Relaxed point defects in In2WO6 (P212121)

Each is one defect in a periodic cell, named by the atoms that it adds and removes. Nearby atoms may have rearranged, and its site needn't be the most stable one. Unless it was free, the lattice is the bulk crystal's, which may come from another functional.

W in place of one O atom (In32O95W17, charge -1, atomic moments summing to 0.9 μB), loosely relaxed in r2SCAN:
144
Lattice="9.6609 0 0 4.8304 -8.9219 0 0 0 -20.5361" pbc="T T T"
O 6.167 -7.757 -20.158
O 10.791 -7.688 -20.185
O 10.937 -4.695 -20.245
O 1.125 -1.487 -20.033
In 4.549 -3.646 -19.644
W 4.98 -8.918 -19.323
W 5.123 -0.366 -19.315
In 9.821 -3.302 -19.198
W 6.741 -2.272 -19.245
In 7.46 -6.381 -19.147
In 12.004 -6.441 -19.125
O 8.659 -1.511 -18.682
O 3.803 -1.55 -18.634
O 8.653 -7.8 -18.266
O 13.507 -7.662 -18.309
O 8.354 -4.54 -18.256
O 3.442 -4.748 -18.239
O 5.879 -8.792 -17.634
O 10.873 -8.748 -17.612
O 11.092 -3.015 -17.501
O 6.332 -2.89 -17.478
O 6.25 -5.788 -17.438
O 10.969 -5.783 -17.361
In 2.587 -1.152 -17.048
In 7.545 -1.033 -16.809
W 2.462 -4.373 -16.647
W 7.35 -4.373 -16.605
In 9.688 -7.268 -16.483
In 4.901 -7.127 -16.44
O 3.568 -2.924 -16.056
O 8.451 -2.858 -16.028
O 3.551 -5.641 -15.679
O 8.419 -5.642 -15.685
O 8.402 -8.809 -15.616
O 13.304 -8.65 -15.517
O 6.198 -4.294 -15.109
O 11.022 -4.325 -15.071
O 1.377 -1.196 -15.063
O 6.238 -1.175 -14.997
O 6.209 -7.358 -14.73
O 10.996 -7.392 -14.705
In 4.855 -2.715 -14.379
In 9.706 -2.73 -14.342
W 7.231 -8.85 -14.12
W 12.048 -8.8 -14.011
In 7.275 -5.706 -13.763
In 12.065 -5.684 -13.778
O 3.546 -1.325 -13.359
O 8.382 -1.301 -13.332
O 8.315 -7.508 -13.182
O 13.121 -7.462 -13.117
O 3.755 -4.244 -13.085
O 8.581 -4.239 -13.066
O 5.892 -3.174 -12.507
O 10.734 -3.181 -12.476
O 1.327 -0.155 -12.537
O 6.151 -0.129 -12.475
O 5.864 -5.915 -12.193
O 10.686 -5.92 -12.178
In 7.261 -1.885 -11.626
In 2.434 -1.842 -11.63
In 4.843 -7.748 -11.504
In 9.616 -7.728 -11.486
W 4.815 -4.483 -11.509
W 9.66 -4.486 -11.487
O 3.745 -5.834 -10.75
O 8.56 -5.835 -10.75
O 3.752 -3.116 -10.649
O 8.587 -3.123 -10.632
O 3.522 -0.198 -10.515
O 8.362 -0.192 -10.526
O 5.954 -4.208 -9.998
O 10.782 -4.221 -9.973
O 1.317 -1.295 -9.886
O 6.17 -1.312 -9.885
O 6.133 -7.486 -9.759
O 10.97 -7.484 -9.755
W 7.198 -8.864 -9.009
W 12.05 -8.858 -9.033
In 7.206 -5.584 -8.994
In 12.075 -5.59 -9.005
In 4.814 -2.548 -8.895
In 9.645 -2.549 -8.889
O 8.247 -7.404 -8.363
O 13.079 -7.412 -8.331
O 3.711 -4.244 -7.999
O 8.532 -4.239 -7.993
O 3.441 -1.234 -8.025
O 8.304 -1.212 -8.017
O 6.127 -0.186 -7.471
O 1.297 -0.158 -7.44
O 5.848 -5.838 -7.308
O 10.697 -5.809 -7.329
O 5.9 -3.082 -7.147
O 10.721 -3.065 -7.129
In 9.629 -7.64 -6.808
In 4.76 -7.663 -6.721
W 4.783 -4.491 -6.413
W 9.621 -4.498 -6.425
In 7.226 -1.661 -6.155
In 2.37 -1.661 -6.122
O 8.521 -5.961 -5.866
O 3.689 -5.961 -5.831
O 3.693 -3.233 -5.47
O 8.516 -3.233 -5.468
O 3.702 -0.065 -5.509
O 8.529 -0.097 -5.395
O 10.715 -7.695 -4.932
O 5.886 -4.556 -4.87
O 10.686 -4.572 -4.856
O 5.88 -7.725 -4.848
O 1.041 -1.512 -4.458
O 5.867 -1.539 -4.525
In 7.227 -6.2 -4.219
In 12.026 -6.198 -4.178
W 4.804 -0.067 -3.94
W 9.628 -0.021 -3.791
In 9.582 -3.155 -3.577
In 4.779 -3.236 -3.511
O 8.535 -7.593 -3.183
O 13.404 -7.525 -3.094
O 3.734 -1.389 -3.067
O 3.372 -4.678 -2.927
O 8.326 -4.678 -2.86
O 8.539 -1.342 -2.916
O 10.797 -8.663 -2.473
O 6.178 -5.807 -2.416
O 5.935 -8.747 -2.283
O 10.918 -5.82 -2.293
O 6.219 -3.063 -1.996
O 10.845 -3.042 -1.914
In 9.591 -7.217 -1.33
In 4.89 -6.963 -1.277
W 7.21 -4.528 -1.338
W 11.893 -4.518 -1.346
In 2.427 -1.197 -1.276
In 7.091 -0.994 -1.227
O 3.395 -3.102 -0.808
O 3.407 -5.756 -0.393
O 8.429 -5.766 -0.435
O 3.97 -0.089 -0.415
O 13.504 -8.626 -0.268
O 7.927 -3.126 -0.154
O 6.026 -5.18 -0.035

W in place of one In atom (In31O96W17, charge +3), loosely relaxed in r2SCAN:
144
Lattice="9.6609 0 0 4.8304 -8.9219 0 0 0 -20.5361" pbc="T T T"
O 5.841 -7.528 -20.314
O 11.008 -4.722 -20.316
O 10.805 -7.627 -20.191
O 6.153 -4.622 -20.214
O 1.129 -1.378 -20.109
O 5.95 -1.422 -20.065
W 9.668 -0.129 -19.278
W 4.893 -0.036 -19.284
In 12.091 -6.33 -19.189
In 9.753 -3.396 -19.164
In 4.854 -3.295 -19.181
In 7.234 -6.379 -19.148
O 3.835 -1.473 -18.627
O 8.651 -1.503 -18.618
O 13.5 -7.664 -18.393
O 8.66 -7.651 -18.328
O 3.52 -4.683 -18.292
O 8.351 -4.681 -18.261
O 6.003 -8.727 -17.838
O 10.794 -8.75 -17.728
O 11.074 -3.067 -17.577
O 6.224 -3.086 -17.55
O 6.164 -5.853 -17.41
O 10.999 -5.826 -17.425
In 2.481 -1.279 -17.002
In 7.26 -1.295 -16.965
W 2.478 -4.452 -16.647
W 7.3 -4.441 -16.647
In 4.845 -7.259 -16.411
In 9.683 -7.246 -16.403
O 3.565 -2.984 -16.107
O 8.386 -2.974 -16.091
O 8.338 -8.814 -15.72
O 13.164 -8.812 -15.734
O 3.527 -5.707 -15.727
O 8.359 -5.696 -15.712
O 6.182 -4.364 -15.111
O 11.015 -4.358 -15.125
O 1.324 -1.216 -15.132
O 6.152 -1.221 -15.082
O 6.16 -7.409 -14.748
O 10.998 -7.397 -14.739
In 4.845 -2.779 -14.387
In 9.685 -2.766 -14.388
W 7.227 -8.878 -14.133
W 12.062 -8.87 -14.12
In 7.223 -5.732 -13.763
In 12.045 -5.729 -13.754
O 3.497 -1.376 -13.424
O 8.344 -1.358 -13.416
O 8.307 -7.551 -13.256
O 13.147 -7.544 -13.254
O 3.754 -4.296 -13.119
O 8.578 -4.282 -13.108
O 1.309 -0.188 -12.575
O 6.149 -0.171 -12.562
O 5.878 -3.207 -12.498
O 10.716 -3.212 -12.506
O 5.854 -5.956 -12.177
O 10.677 -5.95 -12.173
In 2.412 -1.882 -11.643
In 7.241 -1.878 -11.648
In 4.814 -7.772 -11.535
In 9.634 -7.76 -11.541
W 4.803 -4.513 -11.519
W 9.628 -4.501 -11.511
O 3.71 -5.876 -10.801
O 8.54 -5.867 -10.79
O 3.726 -3.159 -10.655
O 8.559 -3.14 -10.654
O 3.516 -0.201 -10.55
O 8.347 -0.207 -10.535
O 5.913 -4.259 -9.975
O 10.74 -4.239 -9.973
O 1.337 -1.319 -9.865
O 6.188 -1.345 -9.851
O 10.95 -7.517 -9.751
O 6.12 -7.519 -9.747
In 12.052 -5.607 -9.051
W 7.215 -8.87 -9.04
W 12.033 -8.865 -9.038
In 7.217 -5.618 -9.032
In 4.814 -2.599 -8.913
In 9.623 -2.554 -8.909
O 8.261 -7.412 -8.368
O 13.069 -7.404 -8.353
O 8.508 -4.25 -7.961
O 3.492 -1.24 -8.044
O 8.336 -1.188 -7.98
O 3.701 -4.299 -7.946
O 6.159 -0.166 -7.417
O 1.356 -0.147 -7.392
O 5.883 -5.848 -7.268
O 10.703 -5.81 -7.291
O 5.889 -3.114 -7.109
O 10.708 -3.067 -7.114
In 4.772 -7.665 -6.796
In 9.615 -7.654 -6.792
W 4.8 -4.526 -6.418
W 9.617 -4.505 -6.449
In 2.459 -1.713 -6.209
In 7.223 -1.692 -6.177
O 3.733 -6.018 -5.766
O 8.553 -5.974 -5.814
O 3.713 -3.259 -5.433
O 8.52 -3.22 -5.424
O 3.72 -0.094 -5.427
O 8.541 -0.064 -5.341
O 10.736 -7.66 -4.818
O 5.876 -4.602 -4.777
O 10.677 -4.537 -4.811
O 5.874 -7.672 -4.715
O 5.92 -1.477 -4.475
O 1.13 -1.497 -4.45
In 7.254 -6.12 -4.155
In 12.038 -6.083 -4.156
W 0.065 -0.121 -3.915
W 4.843 -0.008 -3.9
In 4.849 -3.155 -3.555
In 9.556 -3.238 -3.549
O 8.528 -7.547 -3.133
O 13.466 -7.494 -2.922
O 3.458 -4.581 -2.867
O 3.769 -1.364 -2.944
O 8.626 -1.348 -2.902
O 8.21 -4.691 -2.773
O 10.753 -8.711 -2.319
O 5.871 -8.66 -2.196
O 11.043 -5.74 -2.233
O 5.991 -5.896 -2.037
O 11.002 -2.94 -1.975
O 6.229 -3.023 -1.928
W 4.818 -7.117 -1.374
In 9.655 -7.049 -1.373
W 2.373 -4.318 -1.338
In 2.471 -1.094 -1.275
In 7.192 -1.088 -1.274
W 7.317 -4.316 -1.106
O 3.593 -5.982 -0.573
O 3.542 -3.179 -0.488
O 13.458 -8.695 -0.372
O 8.262 -5.822 -0.412
O 8.415 -3.053 -0.423
O 8.565 -8.69 -0.267

W in place of one In atom (In31O96W17, charge +2, atomic moments summing to 0.9 μB), loosely relaxed in r2SCAN:
144
Lattice="9.6609 0 0 4.8304 -8.9219 0 0 0 -20.5361" pbc="T T T"
O 5.837 -7.535 -20.309
O 11.019 -4.737 -20.305
O 10.8 -7.623 -20.19
O 6.129 -4.651 -20.212
O 1.101 -1.396 -20.095
O 5.945 -1.415 -20.044
W 9.661 -0.127 -19.284
W 4.883 -0.033 -19.294
In 7.232 -6.378 -19.152
In 12.089 -6.337 -19.184
In 9.726 -3.395 -19.23
In 4.836 -3.291 -19.22
O 3.82 -1.469 -18.626
O 8.638 -1.504 -18.616
O 13.478 -7.664 -18.37
O 8.644 -7.651 -18.318
O 3.516 -4.677 -18.284
O 8.346 -4.67 -18.251
O 5.989 -8.72 -17.832
O 10.778 -8.74 -17.72
O 6.203 -3.085 -17.556
O 11.049 -3.074 -17.592
O 6.16 -5.85 -17.409
O 10.988 -5.824 -17.423
In 2.463 -1.276 -17.016
In 7.247 -1.285 -16.981
W 2.457 -4.438 -16.666
W 7.287 -4.429 -16.662
In 4.828 -7.245 -16.422
In 9.667 -7.239 -16.409
O 3.544 -2.973 -16.103
O 8.366 -2.962 -16.084
O 8.327 -8.816 -15.718
O 13.157 -8.812 -15.726
O 3.511 -5.696 -15.727
O 8.347 -5.689 -15.71
O 6.169 -4.362 -15.111
O 11.003 -4.353 -15.124
O 1.315 -1.217 -15.133
O 6.145 -1.222 -15.083
O 6.145 -7.411 -14.753
O 10.985 -7.401 -14.74
In 4.836 -2.782 -14.39
In 9.675 -2.768 -14.389
W 7.216 -8.876 -14.139
W 12.054 -8.871 -14.126
In 7.217 -5.728 -13.775
In 12.043 -5.726 -13.77
O 3.489 -1.375 -13.425
O 8.337 -1.358 -13.414
O 8.295 -7.548 -13.255
O 13.135 -7.542 -13.25
O 3.748 -4.294 -13.112
O 8.574 -4.282 -13.104
O 1.302 -0.188 -12.575
O 6.143 -0.174 -12.56
O 5.876 -3.203 -12.496
O 10.714 -3.206 -12.505
O 5.849 -5.953 -12.184
O 10.675 -5.947 -12.182
In 2.412 -1.875 -11.642
In 7.24 -1.873 -11.644
In 4.81 -7.769 -11.536
In 9.635 -7.757 -11.543
W 4.804 -4.508 -11.517
W 9.631 -4.498 -11.51
O 3.713 -5.871 -10.791
O 8.546 -5.864 -10.785
O 3.731 -3.152 -10.654
O 8.564 -3.136 -10.654
O 3.518 -0.196 -10.551
O 8.351 -0.205 -10.532
O 5.921 -4.26 -9.978
O 10.748 -4.242 -9.977
O 1.338 -1.316 -9.867
O 6.129 -7.515 -9.754
O 10.96 -7.515 -9.754
O 6.191 -1.343 -9.848
W 7.217 -8.865 -9.036
W 12.037 -8.863 -9.028
In 7.226 -5.611 -9.017
In 12.058 -5.604 -9.032
In 4.822 -2.599 -8.906
In 9.63 -2.556 -8.904
O 8.267 -7.412 -8.362
O 13.078 -7.407 -8.343
O 8.515 -4.24 -7.957
O 3.495 -1.239 -8.05
O 8.336 -1.194 -7.979
O 3.713 -4.291 -7.949
O 6.162 -0.166 -7.419
O 1.357 -0.145 -7.401
O 5.884 -5.848 -7.273
O 10.7 -5.808 -7.296
O 5.904 -3.11 -7.107
O 10.718 -3.061 -7.12
In 4.776 -7.666 -6.767
In 9.623 -7.648 -6.778
W 4.81 -4.523 -6.407
W 9.624 -4.495 -6.429
In 2.469 -1.705 -6.205
In 7.244 -1.688 -6.157
O 3.731 -6.005 -5.768
O 8.554 -5.961 -5.807
O 3.728 -3.251 -5.436
O 8.549 -3.218 -5.402
O 3.736 -0.092 -5.435
O 8.566 -0.073 -5.336
O 10.75 -7.669 -4.831
O 5.887 -4.602 -4.787
O 10.71 -4.534 -4.832
O 5.882 -7.68 -4.74
O 5.931 -1.486 -4.475
O 1.155 -1.519 -4.447
In 7.243 -6.142 -4.143
In 12.043 -6.101 -4.149
W 0.099 -0.145 -3.892
W 4.855 -0.017 -3.886
In 9.604 -3.276 -3.501
In 4.857 -3.165 -3.544
O 8.543 -7.553 -3.137
O 3.78 -1.363 -2.969
O 13.482 -7.505 -2.922
O 3.482 -4.609 -2.872
O 8.646 -1.365 -2.915
O 8.205 -4.704 -2.79
O 10.771 -8.715 -2.318
O 11.007 -5.731 -2.283
O 5.909 -8.671 -2.218
O 6.015 -5.881 -2.05
O 11.04 -2.955 -1.961
O 6.218 -2.997 -1.926
W 4.818 -7.129 -1.372
In 9.661 -7.035 -1.376
W 2.421 -4.372 -1.316
In 2.487 -1.147 -1.262
In 7.206 -1.128 -1.273
W 7.271 -4.371 -1.136
O 3.613 -5.931 -0.559
O 3.524 -3.093 -0.493
O 8.359 -3.053 -0.452
O 13.448 -8.692 -0.369
O 8.301 -5.813 -0.374
O 8.56 -8.688 -0.27

In in place of one O atom (In33O95W16, charge +1), loosely relaxed in r2SCAN:
144
Lattice="9.6609 0 0 4.8304 -8.9219 0 0 0 -20.5361" pbc="T T T"
O 6.106 -4.679 -20.28
O 10.916 -4.66 -20.279
O 5.919 -7.606 -20.159
O 10.763 -7.576 -20.135
O 1.078 -1.423 -19.95
O 5.961 -1.38 -20.05
In 4.851 -3.304 -19.261
W 4.901 -0.046 -19.282
W 9.61 -0.016 -19.286
In 12.058 -6.28 -19.165
In 9.695 -3.295 -19.203
In 7.251 -6.374 -19.147
O 3.828 -1.486 -18.626
O 8.608 -1.474 -18.619
O 8.623 -7.674 -18.288
O 13.416 -7.643 -18.324
O 8.343 -4.659 -18.275
O 3.514 -4.634 -18.257
O 5.902 -8.723 -17.719
O 10.774 -8.741 -17.708
O 6.194 -3.094 -17.582
O 11.029 -3.064 -17.537
O 6.148 -5.834 -17.411
O 10.991 -5.81 -17.391
In 2.446 -1.235 -17.052
In 7.257 -1.294 -17.015
W 2.46 -4.401 -16.657
W 7.27 -4.433 -16.683
In 4.833 -7.25 -16.411
In 9.664 -7.24 -16.413
O 8.362 -2.972 -16.105
O 3.535 -2.943 -16.086
O 8.344 -8.832 -15.711
O 13.164 -8.83 -15.745
O 3.536 -5.679 -15.719
O 8.339 -5.695 -15.73
O 6.167 -4.363 -15.124
O 11.012 -4.356 -15.101
O 1.34 -1.233 -15.121
O 6.156 -1.237 -15.131
O 10.994 -7.409 -14.756
O 6.149 -7.437 -14.742
In 4.854 -2.778 -14.404
In 9.678 -2.772 -14.436
W 12.063 -8.879 -14.17
W 7.23 -8.901 -14.141
In 7.213 -5.757 -13.812
In 12.097 -5.727 -13.796
O 8.354 -1.377 -13.46
O 3.529 -1.384 -13.415
O 8.32 -7.554 -13.274
O 13.145 -7.559 -13.287
O 8.557 -4.292 -13.148
O 3.739 -4.25 -13.095
O 1.348 -0.226 -12.569
O 6.14 -0.231 -12.628
O 5.913 -3.23 -12.521
O 10.689 -3.204 -12.532
O 5.847 -5.978 -12.235
O 10.694 -5.93 -12.242
In 2.464 -1.978 -11.679
In 7.276 -1.875 -11.685
In 4.831 -7.795 -11.579
In 9.694 -7.786 -11.615
W 9.606 -4.518 -11.585
W 4.847 -4.508 -11.519
O 3.742 -5.894 -10.849
O 8.569 -5.913 -10.833
O 8.549 -3.188 -10.673
O 8.35 -0.211 -10.663
O 3.81 -3.164 -10.597
O 3.548 -0.228 -10.61
O 5.994 -4.338 -10.027
O 10.739 -4.264 -10.033
O 10.996 -7.558 -9.928
O 1.357 -1.396 -9.918
O 6.176 -1.367 -9.918
O 6.143 -7.581 -9.773
In 11.945 -5.787 -9.257
In 7.281 -5.703 -9.09
W 2.439 -0.041 -9.135
W 7.266 -0.038 -9.063
In 9.671 -2.664 -8.931
In 4.94 -2.661 -8.807
O 8.22 -7.475 -8.351
O 13.075 -7.451 -8.377
O 8.355 -1.236 -8.16
O 3.491 -1.288 -8.075
O 3.43 -4.407 -8.002
O 8.428 -4.246 -7.897
O 6.073 -0.086 -7.584
O 1.351 -0.253 -7.484
O 10.664 -5.894 -7.396
O 5.765 -5.768 -7.388
O 10.745 -3.126 -7.13
In 4.942 -7.668 -6.908
In 9.543 -7.69 -6.749
In 6.952 -3.196 -6.727
W 4.405 -4.651 -6.512
W 9.865 -4.592 -6.308
In 2.386 -1.64 -6.214
O 8.639 -6.03 -5.787
O 3.665 -6.07 -5.68
In 7.038 -0.813 -5.699
O 3.775 -3.186 -5.575
O 13.619 -8.754 -5.409
O 3.743 -0.171 -5.392
O 8.659 -3.512 -5.336
O 5.93 -4.491 -5.074
O 10.832 -7.916 -4.915
O 6.093 -7.638 -4.823
O 10.93 -4.643 -4.819
O 1.143 -1.496 -4.472
In 7.282 -5.987 -4.152
O 5.801 -1.54 -4.079
In 11.991 -6.386 -3.957
W 5.062 -8.862 -3.823
W 4.602 -0.133 -3.703
In 4.983 -3.404 -3.49
In 9.7 -3.123 -3.491
O 8.587 -7.457 -3.142
O 13.516 -7.526 -3.061
O 8.653 -1.274 -3.04
O 3.416 -4.584 -2.863
O 8.342 -4.554 -2.794
O 3.592 -1.364 -2.843
O 6.09 -5.491 -2.374
O 6.061 -8.643 -2.257
O 10.723 -8.606 -2.29
O 10.967 -5.679 -2.23
O 11.015 -2.918 -1.874
O 6.205 -2.893 -1.843
In 7.242 -1.044 -1.366
In 9.653 -7.003 -1.31
In 4.929 -6.906 -1.334
W 2.416 -4.371 -1.243
W 7.296 -4.322 -1.191
In 2.369 -1.134 -1.06
O 3.499 -3.046 -0.474
O 8.357 -3.009 -0.482
O 3.466 -5.751 -0.414
O 8.226 -5.804 -0.431
O 8.565 -8.68 -0.252
O 13.405 -8.702 -0.313

In in place of one O atom (In33O95W16, charge +3), loosely relaxed in r2SCAN:
144
Lattice="9.6609 0 0 4.8304 -8.9219 0 0 0 -20.5361" pbc="T T T"
O 6.116 -4.651 -20.305
O 10.915 -4.651 -20.283
O 5.943 -7.595 -20.157
O 10.797 -7.612 -20.154
O 1.094 -1.424 -19.964
O 5.971 -1.399 -20.044
In 4.851 -3.31 -19.253
W 4.914 -0.056 -19.268
W 9.651 -0.017 -19.282
In 7.273 -6.357 -19.157
In 12.071 -6.3 -19.168
In 9.688 -3.292 -19.201
O 3.823 -1.485 -18.643
O 8.618 -1.467 -18.633
O 8.651 -7.666 -18.313
O 13.433 -7.655 -18.319
O 8.34 -4.657 -18.276
O 3.516 -4.646 -18.256
O 10.778 -8.761 -17.696
O 5.924 -8.729 -17.718
O 6.192 -3.094 -17.566
O 11.028 -3.078 -17.535
O 6.157 -5.836 -17.415
O 10.999 -5.831 -17.392
In 2.449 -1.261 -17.051
In 7.281 -1.3 -17.014
W 2.458 -4.418 -16.659
W 7.266 -4.437 -16.676
In 4.84 -7.241 -16.414
In 9.668 -7.238 -16.406
O 3.533 -2.954 -16.087
O 8.363 -2.972 -16.101
O 8.34 -8.833 -15.721
O 13.182 -8.833 -15.714
O 3.532 -5.69 -15.71
O 8.343 -5.694 -15.724
O 6.169 -4.371 -15.109
O 11.009 -4.374 -15.098
O 6.18 -1.252 -15.094
O 1.337 -1.245 -15.109
O 6.146 -7.435 -14.729
O 10.989 -7.443 -14.725
In 4.848 -2.789 -14.413
In 9.671 -2.797 -14.428
W 7.225 -8.903 -14.163
W 12.082 -8.903 -14.159
In 7.228 -5.754 -13.797
In 12.072 -5.759 -13.802
O 3.54 -1.384 -13.423
O 8.374 -1.385 -13.412
O 8.32 -7.559 -13.282
O 13.151 -7.57 -13.243
O 3.728 -4.293 -13.082
O 8.564 -4.297 -13.107
O 1.355 -0.23 -12.561
O 6.184 -0.236 -12.56
O 5.883 -3.248 -12.508
O 10.707 -3.234 -12.524
O 5.87 -5.973 -12.185
O 10.723 -5.949 -12.19
In 2.459 -1.961 -11.704
In 7.26 -1.924 -11.679
In 4.84 -7.819 -11.579
In 9.687 -7.791 -11.647
W 4.814 -4.535 -11.537
W 9.646 -4.515 -11.55
O 3.744 -5.929 -10.8
O 8.589 -5.94 -10.846
O 3.765 -3.18 -10.62
O 8.558 -3.182 -10.648
O 3.572 -0.225 -10.583
O 8.41 -0.263 -10.487
O 5.938 -4.3 -9.979
O 10.735 -4.263 -9.986
O 1.358 -1.393 -9.928
O 6.178 -1.375 -9.885
O 6.131 -7.591 -9.776
O 10.98 -7.584 -9.821
In 7.263 -5.719 -9.187
In 12.001 -5.73 -9.187
W 2.44 -0.049 -9.135
W 7.223 -0.017 -9.059
In 4.865 -2.659 -8.863
In 9.626 -2.571 -8.907
O 8.166 -7.467 -8.318
O 13.059 -7.486 -8.295
O 3.489 -1.297 -8.063
O 3.564 -4.347 -7.984
O 8.473 -4.306 -7.987
O 8.157 -1.343 -7.913
O 1.308 -0.306 -7.519
O 6.018 -0.11 -7.492
O 10.676 -5.837 -7.373
O 5.794 -5.719 -7.341
O 10.758 -3.119 -7.156
In 5.009 -7.653 -6.91
In 6.944 -3.326 -6.931
In 9.507 -7.626 -6.741
W 4.422 -4.672 -6.397
W 9.821 -4.538 -6.34
In 2.38 -1.624 -6.2
O 8.585 -5.929 -5.784
In 7.072 -0.671 -5.781
O 3.533 -6.05 -5.715
O 13.67 -8.794 -5.458
O 8.562 -3.266 -5.528
O 3.719 -3.205 -5.537
O 3.71 -0.108 -5.399
O 5.875 -4.511 -5.031
O 10.824 -7.842 -4.923
O 6.071 -7.621 -4.855
O 10.798 -4.571 -4.803
O 1.151 -1.482 -4.464
O 5.834 -1.558 -4.414
In 7.257 -5.998 -4.126
In 11.966 -6.328 -3.923
W 5.074 -8.847 -3.796
W 4.656 -0.107 -3.753
In 4.947 -3.339 -3.476
In 9.642 -3.082 -3.521
O 8.597 -7.492 -3.181
O 13.537 -7.505 -3.099
O 8.645 -1.234 -3.054
O 3.397 -4.6 -2.88
O 8.321 -4.54 -2.859
O 3.735 -1.423 -2.906
O 10.765 -8.669 -2.361
O 6.094 -5.514 -2.357
O 6.107 -8.659 -2.275
O 10.939 -5.697 -2.211
O 6.251 -2.869 -1.917
O 11.025 -2.911 -1.912
In 9.659 -7.049 -1.307
In 4.916 -6.907 -1.316
In 7.271 -1.055 -1.302
W 2.394 -4.366 -1.241
W 7.297 -4.326 -1.209
In 2.415 -1.164 -1.075
O 8.243 -5.797 -0.468
O 3.509 -3.052 -0.495
O 8.37 -3.011 -0.51
O 3.458 -5.742 -0.42
O 8.598 -8.698 -0.286
O 13.444 -8.681 -0.328

In in place of one O atom (In33O95W16, charge +5), loosely relaxed in r2SCAN:
144
Lattice="9.6609 0 0 4.8304 -8.9219 0 0 0 -20.5361" pbc="T T T"
O 10.972 -4.89 -20.296
O 5.839 -7.562 -20.159
O 6.035 -4.376 -20.224
O 10.655 -7.765 -20.127
O 1.079 -1.431 -20.016
In 7.217 -2.817 -19.4
In 7.013 -6.071 -19.251
In 10.016 -3.376 -19.296
W 0.037 -0.02 -19.322
W 9.332 -8.68 -19.116
In 11.997 -6.472 -19.143
In 4.375 -3.476 -19.124
O 3.844 -1.441 -18.663
O 8.575 -1.511 -18.549
O 13.39 -7.777 -18.275
O 8.362 -7.449 -18.275
O 8.266 -4.438 -18.327
O 3.437 -4.939 -18.144
O 10.638 -8.771 -17.753
O 5.899 -8.837 -17.73
O 6.084 -2.911 -17.664
O 11.158 -3.136 -17.584
O 6.141 -5.75 -17.376
O 10.91 -5.915 -17.307
In 2.416 -1.334 -16.908
In 7.262 -1.14 -16.852
W 12.059 -4.547 -16.506
W 7.32 -4.449 -16.522
In 4.847 -7.261 -16.404
In 9.701 -7.312 -16.194
O 3.506 -3.034 -16.05
O 8.318 -2.926 -16.061
O 8.299 -8.807 -15.732
O 8.38 -5.662 -15.729
O 13.167 -8.747 -15.618
O 3.521 -5.725 -15.614
O 10.927 -4.38 -15.058
O 6.141 -4.286 -15.13
O 1.289 -1.195 -15.063
O 6.13 -1.147 -15.037
O 6.187 -7.326 -14.745
O 11.018 -7.348 -14.598
In 4.806 -2.695 -14.355
In 9.649 -2.739 -14.326
W 7.173 -8.835 -14.063
W 12.081 -8.841 -13.987
In 7.195 -5.704 -13.643
In 12.081 -5.706 -13.622
O 8.332 -1.357 -13.357
O 3.479 -1.316 -13.397
O 8.319 -7.52 -13.266
O 13.158 -7.538 -13.146
O 8.585 -4.278 -13.121
O 3.746 -4.226 -13.088
O 1.278 -0.125 -12.56
O 5.901 -3.22 -12.52
O 10.715 -3.2 -12.499
O 6.122 -0.185 -12.507
O 5.812 -5.959 -12.137
O 10.672 -5.952 -12.123
In 2.421 -1.892 -11.628
In 7.225 -1.901 -11.595
In 9.629 -7.747 -11.491
W 4.809 -4.468 -11.479
W 9.637 -4.487 -11.472
In 4.8 -7.747 -11.405
O 8.52 -5.85 -10.804
O 3.697 -5.836 -10.789
O 3.755 -3.129 -10.621
O 8.564 -3.149 -10.635
O 3.498 -0.204 -10.589
O 8.35 -0.243 -10.525
O 5.948 -4.234 -9.977
O 10.772 -4.221 -9.99
O 1.34 -1.292 -9.902
O 6.164 -1.32 -9.862
O 6.134 -7.485 -9.711
O 10.957 -7.518 -9.737
W 7.243 -8.861 -9.044
W 12.038 -8.872 -9.016
In 7.244 -5.603 -9.008
In 12.079 -5.597 -9.041
In 4.872 -2.587 -8.867
In 9.65 -2.51 -8.913
O 8.302 -7.417 -8.407
O 13.105 -7.408 -8.399
O 3.529 -1.221 -8.069
O 8.589 -4.261 -8.008
O 8.324 -1.216 -7.995
O 3.757 -4.28 -7.947
O 1.37 -0.186 -7.445
O 6.188 -0.193 -7.409
O 5.945 -5.84 -7.262
O 10.782 -5.842 -7.338
O 10.806 -3.101 -7.197
O 5.953 -3.1 -7.091
In 4.816 -7.665 -6.866
In 9.679 -7.649 -6.845
W 9.701 -4.501 -6.505
W 4.833 -4.523 -6.415
In 2.509 -1.748 -6.265
In 7.295 -1.704 -6.121
O 8.634 -5.994 -5.904
O 3.803 -6.01 -5.791
O 8.655 -3.264 -5.475
O 3.716 -0.089 -5.488
O 8.662 -0.097 -5.461
O 3.773 -3.256 -5.418
O 10.73 -7.711 -4.852
O 10.836 -4.639 -4.901
O 5.966 -7.633 -4.846
O 5.95 -4.551 -4.783
O 1.273 -1.486 -4.54
O 5.961 -1.442 -4.423
In 7.31 -6.098 -4.317
In 12.108 -6.24 -4.178
W 0.206 -0.067 -4.009
W 4.763 -0.006 -3.962
In 9.904 -3.248 -3.652
In 4.873 -3.151 -3.533
O 8.513 -7.497 -3.186
O 8.802 -1.516 -3.172
O 13.325 -7.751 -3.108
O 3.773 -1.375 -2.984
O 8.399 -4.597 -2.927
O 3.577 -4.695 -2.808
O 5.945 -8.741 -2.31
O 10.639 -8.647 -2.297
O 11.013 -5.762 -2.274
O 6.119 -5.616 -2.166
O 11.097 -3.057 -1.942
O 6.353 -2.83 -1.931
In 7.435 -0.839 -1.863
In 4.785 -7.107 -1.454
W 7.314 -4.401 -1.501
In 9.597 -7.048 -1.375
W 2.468 -4.541 -1.306
In 2.41 -1.224 -1.313
O 8.458 -3.114 -0.48
O 3.518 -5.864 -0.374
O 8.202 -5.765 -0.447
O 3.403 -3.092 -0.435
O 13.328 -8.853 -0.278
O 8.493 -8.773 -0.259
